Relaxed structures: GaAs0.6875Sb0.3125/Al0.5625Ga0.4375As0.6875Sb0.3125 on GaAs(001)

Each layer is strained to the substrate's lattice, and an alloy is one quasirandom cell.

A superlattice of the two layers (Al14As36Ga34Sb12), relaxed in r2SCAN:
96
Lattice="7.9917 0 0 0 7.9917 0 0 0 35.6232" pbc="T T T"
Ga 3.918 0.009 0.652
Ga 0.076 0.096 0.719
Ga 7.98 3.918 0.828
Ga 3.998 3.98 0.757
As 2.016 0.018 2.18
Sb 5.974 0.012 2.223
As 2.012 3.976 2.225
As 5.971 3.97 2.251
Ga 2.005 6.012 3.63
Ga 2.016 1.977 3.653
Ga 5.985 5.909 3.746
Ga 5.967 2.069 3.774
As 0.031 1.991 5.11
As 0.034 5.997 5.108
As 3.96 5.996 5.15
As 3.955 1.992 5.153
Ga 0.09 3.994 6.505
Ga 0.006 -0.001 6.571
Ga 3.988 0.014 6.615
Ga 3.894 3.981 6.553
As 1.978 0.015 8.045
As 6.014 0.031 8.043
As 1.971 3.97 8.03
Sb 6.009 3.983 8.058
Ga 1.993 5.971 9.415
Ga 1.928 2.01 9.515
Ga 5.991 6.104 9.533
Ga 6.095 1.908 9.629
As 0.052 2.002 11.109
Sb 3.972 1.994 11.122
Sb 0.037 5.994 11.097
Sb 3.952 5.986 11.11
Ga 0.118 0.087 12.616
Ga 0.002 3.918 12.675
Ga 3.859 7.984 12.726
Ga 4.002 3.99 12.777
Sb 6.013 0.005 14.144
As 1.958 0.013 14.215
As 1.975 3.98 14.168
As 6.023 3.975 14.174
Ga 1.984 2.011 15.639
Ga 1.972 5.978 15.622
Ga 6.005 2.068 15.693
Ga 6.023 5.907 15.676
As 0.009 2.011 17.114
As 3.985 2.008 17.064
As 0.012 5.975 17.121
As 3.988 5.979 17.066
Al 4.007 0.013 18.491
Al 7.982 0.003 18.533
Ga 3.979 3.979 18.5
Al 0.016 3.99 18.551
As 2.017 0.027 19.93
As 5.973 3.979 19.935
As 5.977 0.021 19.973
As 2.017 3.973 19.962
Al 2.08 6 21.313
Al 2.013 1.996 21.418
Ga 5.979 2.028 21.444
Ga 5.913 5.97 21.358
As 3.972 5.973 22.834
As 0.021 2.041 22.867
As 3.98 2.011 22.888
Sb 0.012 5.983 22.89
Ga 3.935 4.018 24.339
Ga 3.999 7.962 24.259
Al 7.985 0.131 24.357
Ga 0.09 3.915 24.463
As 2.051 4.012 25.936
Sb 2.033 7.983 25.944
Sb 5.967 4.005 25.964
Sb 5.957 7.967 25.958
Al 2.116 2.104 27.453
Al 2.005 5.897 27.539
Ga 5.863 1.989 27.556
Al 5.997 5.988 27.662
Sb 0.01 2.004 29.013
As 3.957 2.006 29.044
As 3.971 5.98 29.045
As 0.032 5.977 29.05
Al 3.97 0.008 30.476
Ga 4.005 3.98 30.487
Al 7.98 4.079 30.587
Al 0.022 7.9 30.576
As 5.957 0 31.945
As 2.028 3.987 31.941
As 2.032 0.005 31.986
As 5.958 4 31.979
Al 2.003 2.024 33.416
Ga 5.986 1.994 33.433
Al 2.116 5.966 33.351
Ga 5.875 6.002 33.39
As 0.013 2.033 34.873
As 3.981 2.019 34.871
Sb 0.007 5.973 34.871
As 3.972 5.968 34.911
